Relaxed structures from a DFT study of these cases:
- a regular C-C bond with added F near the interface of SiO2 on the polar faces of 4H-SiC (model 4)
- a regular C-C bond near the interface of SiO2 on the polar faces of 4H-SiC (model 4)

They can include metastable forms and reference structures, such as a clean host or a free molecule. Learned potentials proposed many of the starting structures, and made any amorphous part.

A periodic cell (C92FH8O62Si118, charge +1), relaxed in HSE06:
281
Lattice="11.0972 0 0 -0.4268 11.089 0 -0.2095 -0.4619 25.8273" pbc="T T T"
C 10.223 9.206 0.538
C 8.885 4.127 0.62
C 7.171 9.96 0.648
C 1.653 0.386 0.7
C 9.741 1.116 0.687
C 6.708 1.916 0.672
C 0.769 3.33 0.688
C 4.183 10.662 0.747
C 3.779 2.569 0.82
C 5.918 4.715 0.787
C 2.95 5.543 0.768
C -0.035 6.288 0.751
C 8.05 7.043 0.772
C 5.07 7.738 0.833
C 2.188 8.564 0.768
Si 6.319 0.15 1.244
Si 8.448 2.371 1.25
Si 8.918 10.439 1.205
Si 0.359 1.603 1.302
Si 2.494 3.821 1.317
Si 10.6 4.575 1.299
Si 7.619 5.318 1.328
Si 1.685 6.794 1.306
Si 9.774 7.521 1.299
Si 0.806 9.744 1.304
Si 3.353 0.838 1.371
Si 4.647 6.007 1.358
Si 6.772 8.243 1.374
Si 5.453 3.057 1.508
Si 3.844 8.973 1.523
C 8.906 10.422 3.118
C 6.356 0.129 3.191
C 0.373 1.595 3.19
C 8.473 2.348 3.16
C 2.521 3.821 3.219
C 10.61 4.563 3.196
C 7.604 5.319 3.212
C 1.667 6.793 3.223
C 9.769 7.519 3.212
C 0.797 9.725 3.213
C 3.359 0.847 3.265
C 5.488 3.061 3.347
C 4.658 6.02 3.264
C 6.776 8.258 3.263
C 3.813 8.988 3.358
Si 9.742 1.051 3.707
Si 0.823 3.334 3.768
Si 8.876 4.095 3.756
Si -0.047 6.292 3.835
Si 10.187 9.234 3.834
Si 7.205 9.983 3.833
Si 1.646 0.362 3.853
Si 6.791 1.833 3.87
Si 3.771 2.572 3.9
Si 5.926 4.802 3.9
Si 2.939 5.548 3.857
Si 8.063 7.03 3.86
Si 5.089 7.744 3.914
Si 2.079 8.502 3.884
Si 4.236 10.729 3.894
C 9.747 1.048 5.573
C 8.888 4.089 5.635
C 0.818 3.33 5.675
C -0.053 6.283 5.74
C 10.184 9.245 5.739
C 7.21 9.985 5.744
C 1.646 0.369 5.754
C 6.797 1.84 5.774
C 3.78 2.58 5.782
Si 10.183 2.819 5.823
C 5.94 4.799 5.782
C 2.935 5.54 5.752
C 8.062 7.015 5.758
C 5.081 7.755 5.79
C 2.074 8.505 5.769
C 4.231 10.729 5.78
Si 11.029 -0.114 6.361
Si 8.076 0.609 6.385
Si 5.081 1.355 6.415
Si 2.07 2.093 6.385
Si 7.225 3.566 6.396
Si 4.221 4.309 6.39
Si 1.222 5.051 6.366
Si 9.341 5.777 6.369
Si 6.354 6.525 6.411
Si 3.362 7.268 6.393
Si 0.366 8.013 6.386
Si 8.481 8.746 6.383
Si 5.507 9.49 6.408
Si 2.514 10.232 6.395
F 9.899 2.571 7.425
C 11.021 -0.088 8.287
C 8.091 0.62 8.32
C 5.088 1.354 8.313
C 2.067 2.116 8.284
C 7.246 3.569 8.318
C 4.23 4.304 8.273
C 1.224 5.036 8.264
C 9.333 5.759 8.284
C 6.342 6.524 8.297
C 3.361 7.268 8.282
C 0.363 8.012 8.285
C 8.477 8.745 8.283
C 5.507 9.494 8.311
C 2.51 10.239 8.288
Si 1.653 0.387 8.905
Si 3.8 2.587 8.907
C 10.191 2.826 8.871
Si 5.927 4.797 8.923
Si 2.948 5.532 8.887
Si -0.055 6.27 8.897
Si 8.043 7.016 8.904
Si 5.065 7.766 8.928
Si 2.084 8.505 8.901
Si 10.178 9.252 8.907
Si 4.219 10.716 8.948
Si 6.797 1.845 8.958
Si 0.881 3.364 9.036
Si 7.214 9.977 8.952
Si 8.864 4.133 9.111
Si 9.739 0.999 9.153
C 1.659 0.398 10.776
C 3.794 2.578 10.779
C 5.914 4.787 10.81
C 2.939 5.511 10.755
C -0.052 6.264 10.771
C 8.036 7.012 10.776
C 5.056 7.765 10.82
C 2.082 8.498 10.776
C 10.182 9.255 10.791
C 6.79 1.846 10.859
C 0.808 3.348 10.905
C 7.213 9.978 10.86
C 4.215 10.708 10.854
C 9.739 1.044 10.999
C 8.903 4.091 10.969
Si 9.762 7.51 11.347
Si 3.37 0.881 11.45
Si 4.624 6.029 11.407
Si 1.669 6.751 11.362
Si 6.771 8.252 11.447
Si 0.81 9.755 11.375
Si 6.355 0.118 11.501
Si 0.379 1.597 11.482
Si 5.474 3.06 11.465
Si 2.547 3.793 11.466
Si 7.59 5.311 11.487
Si 3.761 8.977 11.493
Si 8.474 2.341 11.573
Si 10.633 4.601 11.572
Si 8.907 10.405 11.609
C 1.701 6.692 13.198
C 9.754 7.506 13.163
C 0.85 9.807 13.214
C 0.361 1.612 13.323
C 4.602 6.03 13.274
C 6.779 8.245 13.336
C 6.355 0.121 13.397
C 3.41 1.038 13.365
C 5.312 3.011 13.381
C 2.657 3.663 13.354
C 7.556 5.287 13.353
C 8.466 2.358 13.473
C 3.735 8.976 13.46
C 10.661 4.615 13.553
C 8.923 10.393 13.605
C 3.79 2.573 13.801
Si 1.682 0.42 13.902
Si 5.805 4.777 13.927
Si 2.938 5.466 13.894
Si 8.1 7.023 13.856
Si 5.087 7.707 13.94
Si 1.907 8.425 13.93
Si 6.727 1.858 14.041
Si 0.877 3.286 14.008
Si 0.013 6.485 13.959
Si 10.361 9.096 13.969
Si 4.191 10.754 13.982
Si 9.787 1.1 14.052
Si 8.861 4.122 14.068
Si 7.129 9.931 14.098
H 3.779 2.576 14.893
C 0.4 8.012 15.158
O 1.514 0.44 15.545
O 5.617 4.896 15.548
O 2.797 5.457 15.518
O 8.444 6.994 15.46
O 0.903 3.014 15.643
O 5.353 7.497 15.55
O 4.232 10.668 15.62
O 10.073 1.204 15.675
O 6.903 1.908 15.663
O 8.589 4.363 15.681
O 6.734 9.848 15.711
Si 0.488 1.532 16.209
H 0.414 8.069 16.239
Si 8.437 5.761 16.519
Si 5.58 6.208 16.522
Si 5.418 10.201 16.631
Si 2.875 5.5 17.129
Si 6.694 1.833 17.26
O 7.017 6.036 17.3
O 9.757 5.748 17.428
O 1.418 6.093 17.535
O 4.275 6.278 17.482
O 6.224 0.341 17.591
O 5.485 2.84 17.585
O 0.587 1.456 17.791
O 4.825 9.186 17.764
O 3.178 4.111 17.895
O 7.987 2.016 18.225
Si -0.042 6.213 18.247
O -0.359 7.771 18.566
Si 4.44 3.425 18.658
O 10.485 10.383 19.142
Si 0.229 0.871 19.248
Si 4.56 9.614 19.32
O 3.926 -0.264 19.481
O 3.712 2.288 19.494
O 0.029 5.244 19.558
Si -0.029 8.955 19.613
O 5.376 4.307 19.666
O 10.098 1.77 19.814
Si 8.48 1.964 19.783
O 1.571 9.007 19.751
O 5.953 9.972 19.996
O 1.568 0.926 20.154
Si 3.186 0.967 20.207
O 2.232 6.469 20.229
O 4.012 8.361 20.193
O 7.909 3.376 20.382
Si 2.512 8.02 20.617
O 7.928 0.757 20.728
Si 6.428 3.889 20.838
Si 1.072 5.454 20.756
O 8.252 9.286 20.946
O 10.567 8.483 21.08
Si 7.049 10.339 21.078
O 1.802 4.156 21.395
O 5.798 2.599 21.575
O 8.562 6.756 21.714
O 3.636 1.089 21.768
Si 9.148 8.261 21.792
O 6.534 5.142 21.852
O 0.383 6.169 22.033
O 2.132 8.207 22.195
Si 4.569 2.173 22.504
O 6.523 10.061 22.591
Si 7.476 6.106 22.727
O 3.796 3.529 22.93
Si 2.447 4.373 22.882
Si 1.384 7.016 23.012
O 2.605 5.949 23.293
O 6.625 7.371 23.365
O 9.196 8.552 23.4
Si 6.228 8.934 23.717
O 5.198 1.558 23.874
O 8.222 5.175 23.872
O 7.65 2.552 24.048
O 4.627 9.013 23.958
O 2.975 -0.351 24.147
O 0.98 1.418 24.104
O 10.122 3.262 24.077
O 1.49 3.909 24.073
O -0.013 10.052 24.069
O 0.345 7.462 24.171
Si 10.387 8.67 24.497
Si 8.651 3.738 24.551
Si 1.477 -0.003 24.668
Si 0.473 2.843 24.665
Si 6.263 2.284 24.847
Si 3.464 9.618 24.883
O 7.014 9.452 25.04
O 5.723 3.833 25.219
O 2.452 8.332 25.229
H 9.543 0.664 25.415
H 2.775 5.114 25.505
H -0.236 5.833 25.484
H 7.809 6.603 25.509
H 3.65 2.099 25.556
H 4.796 7.289 25.569

A periodic cell (C92FH8O62Si118, net moment 1 μB), relaxed in HSE06:
281
Lattice="11.0972 0 0 -0.4268 11.089 0 -0.2095 -0.4619 25.8273" pbc="T T T"
C 10.217 9.204 0.539
C 8.878 4.125 0.622
C 7.164 9.958 0.649
C 1.647 0.385 0.704
C 9.735 1.114 0.69
C 6.699 1.915 0.674
C 0.76 3.327 0.692
C 4.176 10.66 0.749
C 3.765 2.571 0.836
C 5.907 4.712 0.784
C 2.936 5.532 0.783
C -0.042 6.285 0.751
C 8.042 7.044 0.765
C 5.061 7.734 0.833
C 2.181 8.56 0.77
Si 8.91 10.437 1.212
Si 6.313 0.149 1.251
Si 0.352 1.603 1.315
Si 8.441 2.368 1.26
Si 10.595 4.573 1.309
Si 7.606 5.318 1.325
Si 1.676 6.79 1.315
Si 9.766 7.517 1.303
Si 0.801 9.742 1.311
Si 3.347 0.837 1.38
Si 2.474 3.814 1.352
Si 4.635 6.003 1.366
Si 6.763 8.24 1.376
Si 5.444 3.057 1.516
Si 3.837 8.97 1.528
C 8.899 10.419 3.115
C 6.351 0.129 3.191
C 0.369 1.592 3.196
C 8.469 2.347 3.163
C 10.605 4.562 3.197
C 7.588 5.32 3.198
C 1.659 6.792 3.226
C 9.761 7.515 3.212
C 0.791 9.723 3.215
C 3.355 0.844 3.269
C 2.488 3.811 3.256
C 4.642 6.016 3.267
C 6.766 8.255 3.26
C 5.476 3.06 3.35
C 3.807 8.987 3.359
Si 9.745 1.048 3.72
Si 0.779 3.321 3.826
Si 8.871 4.103 3.754
Si -0.054 6.289 3.842
Si 10.178 9.23 3.838
Si 7.199 9.979 3.837
Si 1.643 0.36 3.861
Si 6.787 1.834 3.879
Si 3.76 2.57 3.915
Si 5.917 4.802 3.904
Si 2.924 5.542 3.872
Si 8.052 7.026 3.861
Si 5.08 7.74 3.918
Si 2.073 8.5 3.891
Si 4.233 10.727 3.9
C 9.767 1.005 5.562
C 8.872 4.139 5.591
C -0.053 6.282 5.741
C 10.183 9.232 5.738
C 7.201 9.976 5.74
C 1.652 0.364 5.755
C 6.797 1.841 5.773
C 3.77 2.578 5.79
C 0.756 3.307 5.756
C 5.922 4.803 5.781
C 2.919 5.534 5.759
C 8.051 7.02 5.755
C 5.071 7.751 5.791
C 2.073 8.503 5.771
C 4.231 10.727 5.781
Si 10.091 2.793 5.97
Si 8.08 0.596 6.392
Si 5.084 1.356 6.417
Si 2.06 2.088 6.408
Si 7.222 3.584 6.399
Si 4.212 4.309 6.397
Si 1.207 5.043 6.389
Si 9.336 5.782 6.36
Si 6.347 6.523 6.413
Si 3.356 7.263 6.398
Si 0.365 8.007 6.388
Si 8.475 8.745 6.383
Si 5.505 9.485 6.41
Si 2.516 10.231 6.397
Si 10.61 10.963 6.356
F 9.119 2.494 7.237
C -0.062 -0.098 8.273
C 8.078 0.582 8.33
C 5.094 1.351 8.313
C 2.094 2.111 8.294
C 7.219 3.591 8.332
C 4.227 4.307 8.279
C 1.239 5.048 8.275
C 9.338 5.757 8.273
C 6.341 6.526 8.299
C 3.365 7.269 8.285
C 0.367 8.01 8.284
C 8.479 8.738 8.282
C 5.506 9.487 8.312
C 2.516 10.237 8.289
Si 1.659 0.389 8.9
Si 6.804 1.845 8.948
Si 3.812 2.586 8.908
C 10.269 2.839 8.901
Si 5.924 4.8 8.932
Si 2.95 5.535 8.892
Si -0.053 6.266 8.893
Si 8.051 7.006 8.897
Si 5.067 7.766 8.927
Si 2.086 8.505 8.899
Si 10.181 9.257 8.898
Si 4.225 10.716 8.945
Si 0.885 3.36 9.014
Si 7.215 9.967 8.957
Si 9.764 1.061 9.071
Si 8.915 4.087 9.065
C 1.668 0.4 10.773
C 3.81 2.581 10.782
C 5.917 4.794 10.819
C 2.952 5.518 10.761
C -0.045 6.267 10.769
C 8.043 7.013 10.773
C 5.064 7.768 10.822
C 2.088 8.5 10.776
C 10.19 9.257 10.784
C 6.8 1.847 10.855
C 0.846 3.359 10.913
C 7.218 9.974 10.863
C 4.223 10.709 10.853
C 9.752 1.053 10.957
C 8.911 4.096 10.951
Si 9.769 7.511 11.338
Si 3.378 0.885 11.444
Si 4.633 6.034 11.41
Si 1.675 6.752 11.358
Si 6.781 8.252 11.445
Si 0.816 9.76 11.366
Si 6.365 0.121 11.493
Si 0.384 1.61 11.459
Si 8.494 2.345 11.545
Si 5.488 3.062 11.462
Si 2.566 3.798 11.469
Si 7.604 5.308 11.473
Si 3.768 8.98 11.488
Si 10.644 4.594 11.551
Si 8.918 10.421 11.579
C 1.711 6.695 13.197
C 9.762 7.509 13.156
C 0.859 9.809 13.208
C 0.37 1.614 13.311
C 7.567 5.289 13.347
C 4.612 6.035 13.279
C 6.788 8.245 13.336
C 6.363 0.123 13.394
C 3.419 1.041 13.363
C 5.325 3.012 13.381
C 2.675 3.667 13.36
C 8.477 2.36 13.458
C 10.671 4.617 13.546
C 3.743 8.978 13.46
C 8.932 10.398 13.591
C 3.804 2.575 13.804
Si 8.11 7.024 13.846
Si 1.688 0.423 13.889
Si 5.818 4.78 13.92
Si 2.949 5.469 13.891
Si 0.019 6.485 13.948
Si 5.096 7.711 13.938
Si 1.913 8.427 13.925
Si 9.796 1.103 14.033
Si 6.742 1.861 14.028
Si 0.887 3.288 13.995
Si 10.367 9.101 13.956
Si 4.199 10.758 13.975
Si 8.874 4.122 14.053
Si 7.142 9.934 14.085
H 3.796 2.573 14.896
C 0.405 8.015 15.152
O 1.521 0.442 15.537
O 5.629 4.898 15.546
O 2.807 5.469 15.519
O 8.453 6.995 15.455
O 0.909 3.017 15.636
O 5.361 7.502 15.553
O 4.242 10.671 15.616
O 10.077 1.205 15.663
O 6.916 1.91 15.657
O 8.601 4.361 15.673
O 6.748 9.851 15.706
Si 0.492 1.534 16.192
H 0.415 8.074 16.233
Si 8.448 5.759 16.505
Si 5.594 6.21 16.516
Si 5.43 10.202 16.62
Si 2.888 5.507 17.125
Si 6.702 1.832 17.249
O 7.031 6.035 17.297
O 9.768 5.748 17.422
O 1.433 6.101 17.541
O 4.292 6.276 17.484
O 6.235 0.339 17.587
O 5.491 2.836 17.582
O 0.585 1.455 17.779
O 4.833 9.19 17.758
O 3.185 4.115 17.893
O 7.989 2.018 18.225
Si -0.033 6.215 18.239
O -0.356 7.771 18.568
Si 4.447 3.426 18.651
O 10.487 10.384 19.139
Si 0.231 0.873 19.235
Si 4.563 9.619 19.31
O 3.926 -0.261 19.473
O 3.717 2.292 19.491
O 0.036 5.247 19.554
Si -0.029 8.956 19.613
O 5.384 4.305 19.662
O 10.1 1.768 19.811
Si 8.482 1.962 19.781
O 1.571 9.009 19.755
O 5.951 9.977 19.995
O 1.571 0.93 20.142
Si 3.188 0.971 20.199
O 2.24 6.471 20.231
O 4.012 8.367 20.187
O 7.911 3.372 20.386
Si 2.515 8.023 20.617
O 7.932 0.755 20.729
Si 6.429 3.888 20.839
Si 1.076 5.458 20.753
O 8.247 9.284 20.947
O 10.564 8.489 21.08
Si 7.047 10.338 21.08
O 1.8 4.159 21.394
O 5.793 2.602 21.576
O 8.563 6.756 21.718
O 3.636 1.089 21.762
O 6.536 5.144 21.848
Si 9.146 8.262 21.796
O 0.385 6.176 22.027
O 2.136 8.208 22.196
Si 4.565 2.172 22.506
O 6.517 10.058 22.59
Si 7.476 6.104 22.731
O 3.786 3.525 22.929
Si 2.438 4.372 22.885
Si 1.383 7.019 23.014
O 2.601 5.949 23.292
O 6.62 7.371 23.36
O 9.192 8.557 23.402
Si 6.22 8.933 23.72
O 5.193 1.555 23.872
O 8.221 5.169 23.869
O 7.639 2.553 24.049
O 4.618 9.012 23.955
O 2.969 -0.355 24.148
O 0.983 1.42 24.106
O 10.115 3.25 24.078
O 1.474 3.912 24.068
O -0.018 10.055 24.07
O 0.337 7.465 24.165
Si 10.382 8.673 24.505
Si 8.646 3.732 24.559
Si 1.472 -0.003 24.677
Si 0.468 2.84 24.674
Si 6.253 2.282 24.854
Si 3.457 9.616 24.889
O 7.005 9.45 25.039
O 5.705 3.829 25.215
O 2.443 8.329 25.227
H 9.541 0.664 25.419
H 2.756 5.082 25.521
H -0.242 5.828 25.485
H 7.804 6.611 25.503
H 3.624 2.118 25.571
H 4.784 7.282 25.569

A periodic cell (C92FH8O62Si118, charge -1), relaxed in HSE06:
281
Lattice="11.0972 0 0 -0.4268 11.089 0 -0.2095 -0.4619 25.8273" pbc="T T T"
C 10.217 9.21 0.56
C 1.647 0.39 0.722
C 9.739 1.123 0.724
C 6.709 1.918 0.693
C 0.763 3.33 0.713
C 8.884 4.124 0.65
C 7.174 9.96 0.669
C 3.767 2.574 0.836
C 5.92 4.716 0.804
C 2.945 5.534 0.79
C -0.04 6.284 0.769
C 8.047 7.034 0.795
C 5.069 7.737 0.838
C 2.185 8.562 0.773
C 4.178 10.663 0.752
Si 6.317 0.147 1.262
Si 8.45 2.373 1.312
Si 10.598 4.572 1.347
Si 1.682 6.79 1.325
Si 9.77 7.518 1.326
Si 0.806 9.744 1.327
Si 8.917 10.454 1.26
Si 3.35 0.841 1.392
Si 0.353 1.609 1.353
Si 2.478 3.817 1.371
Si 7.622 5.308 1.38
Si 4.645 6.005 1.377
Si 6.771 8.24 1.395
Si 5.441 3.062 1.523
Si 3.842 8.97 1.534
C 6.35 0.12 3.184
C 0.376 1.6 3.228
C 8.472 2.35 3.215
C 10.612 4.56 3.228
C 1.665 6.792 3.231
C 9.766 7.521 3.227
C 0.797 9.725 3.226
C 8.912 10.45 3.17
C 3.36 0.846 3.275
C 5.471 3.068 3.345
C 2.49 3.815 3.262
C 7.618 5.301 3.255
C 4.656 6.019 3.272
C 6.776 8.257 3.271
C 3.81 8.985 3.361
Si 9.764 1.09 3.829
Si 1.647 0.365 3.877
Si 6.765 1.829 3.876
Si 3.76 2.578 3.921
Si 0.783 3.325 3.881
Si 8.908 4.079 3.864
Si 5.927 4.799 3.924
Si 2.934 5.542 3.877
Si -0.049 6.288 3.858
Si 8.059 7.025 3.883
Si 5.088 7.741 3.926
Si 2.077 8.499 3.897
Si 10.183 9.236 3.859
Si 7.205 9.987 3.858
Si 4.235 10.725 3.905
C 9.81 1.044 5.681
C 6.705 1.811 5.719
C 8.925 4.133 5.707
C -0.044 6.288 5.748
C 10.189 9.226 5.75
C 7.202 9.986 5.75
C 1.663 0.36 5.762
C 3.764 2.581 5.791
C 0.786 3.32 5.758
C 5.926 4.801 5.79
C 2.932 5.543 5.761
C 8.052 7.033 5.768
C 5.076 7.754 5.796
C 2.075 8.5 5.775
C 4.221 10.711 5.783
Si 8.063 0.634 6.41
Si 5.055 1.346 6.401
Si 2.059 2.101 6.399
Si 10.157 2.816 6.403
Si 7.225 3.546 6.416
Si 4.218 4.309 6.396
Si 1.221 5.038 6.38
Si 9.339 5.8 6.373
Si 6.349 6.518 6.415
Si 3.361 7.264 6.397
Si 0.369 8.003 6.389
Si 8.472 8.757 6.387
Si 5.511 9.488 6.41
Si 2.515 10.224 6.396
Si -0.475 10.953 6.369
F 8.493 2.328 7.058
C -0.052 -0.122 8.274
C 5.074 1.345 8.306
C 2.086 2.104 8.289
C 4.209 4.308 8.28
C 1.231 5.052 8.27
C 9.332 5.783 8.276
C 6.331 6.532 8.303
C 3.359 7.265 8.286
C 0.367 8.007 8.285
C 8.475 8.737 8.287
C 5.496 9.481 8.316
C 2.514 10.229 8.288
C 8.04 0.539 8.355
C 10.26 2.841 8.357
C 7.159 3.612 8.358
Si 1.657 0.382 8.888
Si 9.761 1.091 8.949
Si 3.796 2.582 8.895
Si 0.827 3.343 8.947
Si 8.923 4.062 8.944
Si 5.896 4.813 8.94
Si 2.934 5.532 8.882
Si -0.057 6.268 8.882
Si 8.044 7.008 8.89
Si 5.057 7.765 8.922
Si 2.082 8.501 8.893
Si 10.18 9.252 8.89
Si 4.218 10.712 8.936
Si 6.779 1.839 8.951
Si 7.203 9.947 8.966
C 1.665 0.395 10.764
C 3.797 2.578 10.772
C 0.811 3.347 10.844
C 5.9 4.796 10.824
C 2.94 5.515 10.755
C -0.051 6.269 10.761
C 8.036 7.01 10.766
C 5.055 7.765 10.824
C 2.083 8.496 10.774
C 10.185 9.256 10.775
C 9.754 1.087 10.863
C 6.78 1.842 10.855
C 8.927 4.067 10.856
C 7.208 9.964 10.868
C 4.215 10.705 10.851
Si 1.667 6.749 11.349
Si 9.761 7.511 11.323
Si 3.37 0.882 11.431
Si 0.373 1.609 11.416
Si 2.535 3.79 11.426
Si 7.612 5.287 11.421
Si 4.621 6.032 11.407
Si 6.774 8.243 11.442
Si 0.811 9.757 11.353
Si 6.355 0.116 11.486
Si 8.488 2.344 11.492
Si 5.472 3.061 11.45
Si 10.633 4.584 11.501
Si 3.761 8.977 11.482
Si 8.915 10.442 11.523
C 9.755 7.51 13.142
C 1.704 6.694 13.193
C 0.853 9.806 13.196
C 0.357 1.612 13.276
C 2.651 3.663 13.327
C 7.574 5.274 13.306
C 4.602 6.033 13.278
C 6.781 8.238 13.334
C 6.352 0.119 13.388
C 3.409 1.039 13.353
C 8.47 2.357 13.42
C 5.311 3.01 13.37
C 10.661 4.612 13.509
C 3.735 8.976 13.46
C 8.926 10.409 13.554
C 3.785 2.575 13.785
Si 8.106 7.012 13.82
Si 1.676 0.423 13.864
Si 5.818 4.775 13.892
Si 2.938 5.46 13.874
Si 0.008 6.481 13.927
Si 5.088 7.709 13.933
Si 1.904 8.426 13.917
Si 10.357 9.104 13.931
Si 9.786 1.106 14
Si 6.735 1.86 14.005
Si 0.871 3.285 13.961
Si 8.873 4.114 14.02
Si 4.19 10.757 13.968
Si 7.138 9.934 14.065
H 3.768 2.583 14.877
C 0.389 8.015 15.139
O 8.444 6.978 15.432
O 1.504 0.444 15.514
O 5.654 4.898 15.523
O 2.81 5.437 15.508
O 10.061 1.208 15.634
O 6.923 1.915 15.639
O 0.891 3.017 15.607
O 8.613 4.351 15.648
O 5.359 7.503 15.552
O 4.239 10.67 15.614
O 6.752 9.856 15.695
Si 0.475 1.536 16.163
H 0.392 8.075 16.22
Si 8.456 5.746 16.483
Si 5.605 6.203 16.498
Si 5.434 10.206 16.608
Si 2.894 5.493 17.111
Si 6.712 1.836 17.23
O 7.041 6.023 17.286
O 9.776 5.745 17.405
O 1.442 6.094 17.534
O 4.302 6.257 17.469
O 6.236 0.348 17.574
O 5.51 2.851 17.573
O 0.569 1.454 17.754
O 4.843 9.197 17.758
O 3.191 4.107 17.895
O 7.997 2.014 18.214
Si -0.026 6.211 18.228
Si 4.463 3.43 18.646
O -0.349 7.768 18.562
O 10.499 10.383 19.13
Si 0.237 0.875 19.216
Si 4.569 9.618 19.311
O 3.931 -0.264 19.483
O 3.745 2.286 19.483
O 0.042 5.25 19.549
Si -0.024 8.953 19.61
O 5.394 4.309 19.663
O 10.104 1.763 19.8
Si 8.485 1.957 19.772
O 1.575 9.005 19.753
O 5.954 9.976 20.004
O 1.582 0.943 20.117
Si 3.2 0.978 20.2
O 2.245 6.469 20.231
O 4.015 8.364 20.182
O 7.915 3.367 20.378
Si 2.519 8.021 20.619
O 7.937 0.752 20.722
Si 6.439 3.891 20.843
Si 1.076 5.462 20.756
O 8.25 9.281 20.95
O 10.565 8.493 21.076
Si 7.051 10.336 21.089
O 1.793 4.161 21.402
O 5.799 2.608 21.581
O 8.574 6.759 21.734
O 3.64 1.105 21.764
O 6.553 5.146 21.85
Si 9.153 8.267 21.807
O 0.384 6.186 22.024
O 2.137 8.209 22.195
Si 4.573 2.183 22.519
O 6.53 10.061 22.601
Si 7.486 6.105 22.748
O 3.79 3.538 22.927
Si 2.434 4.373 22.896
Si 1.379 7.027 23.023
O 2.594 5.952 23.294
O 6.625 7.375 23.366
O 9.198 8.571 23.407
Si 6.231 8.938 23.74
O 5.205 1.573 23.884
O 8.225 5.171 23.885
O 4.627 9.028 23.963
O 0.979 1.424 24.122
O 7.654 2.553 24.06
O 10.121 3.265 24.1
O 1.479 3.906 24.079
O -0.014 10.059 24.086
O 2.966 -0.348 24.158
O 0.329 7.47 24.168
Si 10.379 8.683 24.528
Si 8.651 3.734 24.592
Si 1.472 0.003 24.701
Si 0.469 2.843 24.703
Si 6.272 2.287 24.876
Si 3.458 9.622 24.899
O 7.026 9.443 25.055
O 5.745 3.844 25.229
O 2.443 8.333 25.225
H 9.537 0.675 25.453
H 2.766 5.082 25.528
H -0.248 5.815 25.503
H 7.803 6.576 25.533
H 3.619 2.119 25.571
H 4.798 7.284 25.574
